Relaxed structures: I-42d MgGeP2(001) on Fm-3m CaTe(100)

5 cells of MgGeP2(001) on 8 of CaTe(100), with [120] along [001]; the film is strained by −1.0% and −1.0% in the plane and +1.4% along its normal. The learned potential PET-MAD placed the film on the substrate, for up to three pairs of terminations. DFT then relaxed up to 6 Å on each side of the interface, with the rest of the substrate held and the rest of the film rigid, and the same atoms of each slab alone.

The interface (48 Ca, 35 Ge, 35 Mg, 70 P and 48 Te atoms), relaxed in r2SCAN+rVV10:
236
Lattice="8.994 8.994 0 -8.994 8.994 0 0 0 50.4" pbc="T T F"
Te -4.494 4.496 6.834
Te 0.003 4.496 6.834
Te -8.991 8.993 6.834
Te -4.494 8.993 6.834
Te 0.003 8.993 6.834
Te 4.5 8.993 6.834
Te -4.494 13.49 6.834
Te 0.003 13.49 6.834
Ca -2.244 2.248 6.998
Ca -6.741 6.745 6.998
Ca -2.244 6.745 6.998
Ca 2.253 6.745 6.998
Ca -6.741 11.242 6.998
Ca -2.244 11.242 6.998
Ca 2.253 11.242 6.998
Ca -2.244 15.739 6.998
Ca -4.49 4.5 10.039
Ca 0.007 4.5 10.039
Ca -8.987 8.997 10.039
Ca -4.49 8.997 10.039
Ca 0.007 8.997 10.039
Ca 4.504 8.997 10.039
Ca -4.49 13.494 10.039
Ca 0.007 13.494 10.039
Te -2.246 2.25 10.091
Te 2.251 2.25 10.091
Te -6.743 6.747 10.091
Te -2.246 6.747 10.091
Te 2.251 6.747 10.091
Te 6.748 6.747 10.091
Te -2.246 11.244 10.091
Te 2.251 11.244 10.091
Te 0 0 13.244
Ca -2.248 2.248 13.244
Ca 2.248 2.248 13.244
Te -4.497 4.497 13.244
Te 0 4.497 13.244
Te 4.497 4.497 13.244
Ca -6.745 6.745 13.244
Ca -2.248 6.745 13.244
Ca 2.248 6.745 13.244
Ca 6.745 6.745 13.244
Te -4.497 8.994 13.244
Te 0 8.994 13.244
Te 4.497 8.994 13.244
Ca -2.248 11.242 13.244
Ca 2.248 11.242 13.244
Te 0 13.491 13.244
Ca 0 0 16.424
Te -2.248 2.248 16.424
Te 2.248 2.248 16.424
Ca -4.497 4.497 16.424
Ca 0 4.497 16.424
Ca 4.497 4.497 16.424
Te -6.745 6.745 16.424
Te -2.248 6.745 16.424
Te 2.248 6.745 16.424
Te 6.745 6.745 16.424
Ca -4.497 8.994 16.424
Ca 0 8.994 16.424
Ca 4.497 8.994 16.424
Te -2.248 11.242 16.424
Te 2.248 11.242 16.424
Ca 0 13.491 16.424
Te -4.519 4.527 19.52
Ca 2.251 6.792 19.494
Te -4.45 8.941 19.546
Ca 6.735 11.235 19.494
Te 0.048 4.482 19.607
Te 4.507 4.538 19.617
Ca 6.707 6.794 19.637
Te 4.441 8.999 19.637
Ca -6.7 11.225 19.604
Ca 2.273 11.284 19.589
Te -0.045 13.486 19.638
Ca 2.228 15.728 19.598
Te 0.005 17.967 19.573
Ca -2.192 6.701 19.656
Te -0.006 9.065 19.675
Ca -2.297 11.26 19.674
Te 6.545 11.173 22.465
Ca -4.416 4.498 22.614
Te 1.941 6.53 22.569
Ca -0.023 0.059 22.721
Ca -4.431 8.84 22.657
Te -6.561 11.15 22.693
Ca -0.066 4.044 22.828
Ca 4.385 4.519 22.803
Ca -0.13 8.874 22.806
Ca -0.105 13.543 22.809
Te 2.194 15.685 22.782
Te -2.145 6.571 22.925
Te 6.598 6.81 22.966
Ca 4.395 9.015 23.029
Te 2.118 11.277 22.994
Te -2.341 11.229 23.071
P 2.397 7.695 24.774
P 3.347 12.394 24.937
P -0.468 1.623 24.993
P -4.8 8.564 25.413
P -0.397 14.149 25.56
Mg 2.776 14.872 25.572
Mg -4.215 10.964 25.731
Ge 3.151 5.606 25.805
Ge 4.696 10.604 25.822
Mg 6.774 7.005 25.904
Mg 0.959 9.417 26.146
Ge -0.425 11.926 26.182
Ge -3.074 7.59 26.37
Ge -8.078 9.703 26.435
Mg -0.611 3.547 26.531
P 1.327 4.902 27.282
P 4.657 6.587 27.299
P -1.081 8.324 27.274
P 6.148 11.833 27.29
P 0.989 13.942 27.256
P -4.385 6.11 27.428
P 3.031 9.977 27.403
P -6.166 10.441 27.426
P -2.424 11.795 27.358
P -0.524 17.211 27.402
Mg -5.31 8.289 28.487
Mg 1.854 11.837 28.565
Ge 1.934 3.141 28.73
Mg 0.048 6.523 28.688
Ge 3.747 8.226 28.698
Ge -1.822 10.041 28.742
Mg 7.274 10.068 28.683
Mg -3.41 13.713 28.672
Ge -3.542 4.468 28.777
Ge 0.176 15.51 28.811
P 0.192 2.207 29.992
P -1.801 5.384 30.031
P 1.943 7.516 30.034
P 0.003 10.799 29.995
P -7.056 7.278 30.06
P 5.451 9.023 30.073
P -3.536 9.264 30.051
P -5.254 12.698 30.076
P 3.627 12.859 30.068
P -1.596 14.739 30.078
Ge -0.796 3.783 31.394
Mg 2.803 5.583 31.391
Mg -2.593 7.382 31.391
Ge 6.399 7.381 31.394
Mg -7.99 9.181 31.391
Ge 1.003 9.18 31.394
Ge -4.394 10.979 31.394
Mg 4.602 10.98 31.391
Mg -0.794 12.778 31.391
Ge 2.801 14.576 31.394
P -2.436 2.828 32.734
P 0.843 4.743 32.732
P 4.76 6.426 32.734
P -4.554 6.542 32.732
P -0.637 8.225 32.734
P 8.038 8.34 32.732
P -6.033 10.024 32.734
P 2.641 10.139 32.732
P -2.755 11.938 32.732
P 1.162 13.621 32.734
Mg 1.902 2.887 34.073
Mg -3.495 4.686 34.073
Ge 0.104 6.483 34.078
Ge -5.293 8.281 34.078
Mg 3.7 8.283 34.073
Mg -1.696 10.082 34.073
Ge 7.299 10.08 34.078
Ge 1.902 11.879 34.078
Ge -3.494 13.678 34.078
Mg 0.103 15.478 34.073
P 0.049 1.824 35.418
P 3.755 3.944 35.417
P -1.641 5.743 35.417
P 1.848 7.221 35.418
P -7.038 7.542 35.417
P -3.548 9.02 35.418
P 5.554 9.341 35.417
P 0.157 11.139 35.417
P 3.647 12.617 35.418
P -1.75 14.416 35.418
Mg -0.794 3.785 36.759
Ge 2.801 5.582 36.762
Ge -2.595 7.381 36.762
Mg 6.401 7.382 36.759
Ge -7.991 9.18 36.762
Mg 1.004 9.181 36.759
Mg -4.392 10.98 36.759
Ge 4.6 10.979 36.762
Ge -0.796 12.777 36.762
Mg 2.803 14.577 36.759
P -2.734 2.907 38.128
P 1.145 4.635 38.077
P -4.252 6.434 38.077
P 4.461 6.505 38.128
P -0.936 8.303 38.128
P 2.943 10.031 38.077
P -6.332 10.102 38.128
P -2.453 11.83 38.077
P 0.863 13.7 38.128
P -0.654 17.226 38.077
Ge 1.902 2.906 39.399
Ge -3.494 4.705 39.399
Ge 3.701 8.302 39.399
Ge -1.696 10.101 39.399
Ge 0.103 15.498 39.399
Mg 0.088 6.415 39.509
Mg -5.308 8.214 39.509
Mg 7.283 10.013 39.509
Mg 1.887 11.812 39.509
Mg -3.509 13.611 39.509
P 0.198 2.126 40.771
P 1.997 7.522 40.771
P -3.4 9.321 40.771
P 3.795 12.919 40.771
P -1.601 14.718 40.771
P 3.55 3.674 40.881
P -1.847 5.473 40.881
P -7.243 7.271 40.881
P 5.349 9.07 40.881
P -0.048 10.869 40.881
Ge -1.243 3.489 41.923
Ge 5.952 7.087 41.923
Ge 0.556 8.886 41.923
Ge -4.84 10.684 41.923
Ge 2.355 14.282 41.923
Mg 3.049 5.806 42.312
Mg -2.347 7.604 42.312
Mg -7.743 9.403 42.312
Mg 4.848 11.202 42.312
Mg -0.548 13.001 42.312
P -2.01 2.342 43.588
P 5.185 5.939 43.588
P -0.211 7.738 43.588
P -5.607 9.537 43.588
P 1.588 13.134 43.588

The strained slab of I-42d MgGeP2(001) alone (35 Ge, 35 Mg and 70 P atoms), relaxed in r2SCAN+rVV10:
140
Lattice="8.994 8.994 0 -8.994 8.994 0 0 0 33.6" pbc="T T F"
P -0.423 1.428 7.34
P -4.317 8.255 7.507
P 2.941 12.474 7.757
P -0.334 14.259 7.975
P 2.593 8.369 8.112
Mg -5.658 5.914 8.322
Ge 2.922 6.007 8.467
Mg 0.611 9.714 8.569
Mg -4.278 10.472 8.744
Mg -0.452 3.441 8.784
Ge -0.465 12.154 8.886
Mg -2.176 15.789 8.943
Ge -8.292 9.6 8.966
Ge 4.366 11.444 8.996
Ge -3.004 7.652 9.155
P 0.94 14.086 9.794
P 3.05 9.675 9.858
P 1.238 4.829 9.978
P -1.03 8.404 10.038
P -2.493 11.801 10.038
P -2.686 3.062 10.068
P 4.587 6.443 10.059
P -6.388 10.277 10.099
P -0.646 17.265 10.241
P -4.337 6.356 10.4
Mg 1.846 11.837 10.971
Ge 1.873 3.094 11.408
Mg 0.072 6.512 11.373
Ge 3.832 8.135 11.457
Mg -5.421 8.376 11.484
Ge -1.77 10.117 11.483
Mg 7.243 10.158 11.466
Mg -3.502 13.61 11.461
Ge 0.1 15.491 11.521
Ge -3.486 4.615 11.605
P 0.087 10.867 12.688
P 3.61 12.843 12.709
P 0.173 2.19 12.76
P 3.641 3.656 12.817
P -1.743 5.446 12.841
P -7.17 7.231 12.847
P 1.949 7.529 12.752
P 5.448 9.051 12.828
P -3.486 9.326 12.809
P -1.665 14.719 12.802
Ge -0.81 3.789 14.133
Mg 2.789 5.589 14.13
Mg -2.607 7.388 14.13
Ge 6.385 7.387 14.133
Mg -8.004 9.187 14.13
Ge 0.989 9.186 14.133
Ge -4.407 10.984 14.133
Mg 4.588 10.986 14.13
Mg -0.808 12.784 14.13
Ge 2.788 14.582 14.133
P -2.449 2.834 15.473
P 0.829 4.749 15.471
P 4.746 6.432 15.473
P -4.567 6.547 15.471
P -0.651 8.231 15.473
P 8.024 8.346 15.471
P -6.047 10.029 15.473
P 2.628 10.145 15.471
P -2.769 11.944 15.471
P 1.148 13.627 15.473
Mg 1.888 2.893 16.812
Mg -3.509 4.691 16.812
Ge 0.09 6.489 16.817
Ge -5.307 8.287 16.817
Mg 3.687 8.289 16.812
Mg -1.71 10.088 16.812
Ge 7.285 10.086 16.817
Ge 1.889 11.885 16.817
Ge -3.508 13.684 16.817
Mg 0.089 15.484 16.812
P 0.035 1.83 18.157
P 3.741 3.95 18.157
P -1.655 5.749 18.157
P 1.834 7.227 18.157
P -7.052 7.548 18.157
P -3.562 9.025 18.157
P 5.54 9.346 18.157
P 0.144 11.145 18.157
P 3.633 12.623 18.157
P -1.763 14.422 18.157
Mg -0.808 3.79 19.498
Ge 2.788 5.588 19.501
Ge -2.609 7.387 19.501
Mg 6.387 7.388 19.498
Ge -8.005 9.186 19.501
Mg 0.99 9.187 19.498
Mg -4.406 10.986 19.498
Ge 4.587 10.984 19.501
Ge -0.81 12.783 19.501
Mg 2.789 14.583 19.498
P 1.131 4.641 20.816
P -4.266 6.439 20.816
P 2.93 10.037 20.816
P -2.467 11.836 20.816
P -0.668 17.232 20.816
P -2.748 2.913 20.867
P 4.447 6.511 20.867
P -0.949 8.309 20.867
P -6.346 10.108 20.867
P 0.849 13.706 20.867
Ge 1.888 2.912 22.138
Ge -3.508 4.711 22.138
Ge 3.687 8.308 22.138
Ge -1.709 10.107 22.138
Ge 0.089 15.504 22.138
Mg 0.074 6.421 22.249
Mg -5.322 8.22 22.249
Mg 7.269 10.019 22.249
Mg 1.873 11.818 22.249
Mg -3.523 13.616 22.249
P 0.184 2.132 23.51
P 1.983 7.528 23.51
P -3.414 9.327 23.51
P 3.782 12.925 23.51
P -1.615 14.724 23.51
P 3.536 3.68 23.62
P -1.86 5.479 23.62
P -7.257 7.277 23.62
P 5.335 9.076 23.62
P -0.062 10.875 23.62
Ge -1.257 3.495 24.663
Ge 5.939 7.093 24.663
Ge 0.542 8.892 24.663
Ge -4.854 10.69 24.663
Ge 2.341 14.288 24.663
Mg 3.036 5.812 25.052
Mg -2.361 7.61 25.052
Mg -7.757 9.409 25.052
Mg 4.834 11.208 25.052
Mg -0.562 13.007 25.052
P -2.024 2.348 26.327
P 5.171 5.945 26.327
P -0.225 7.744 26.327
P -5.621 9.543 26.327
P 1.574 13.14 26.327
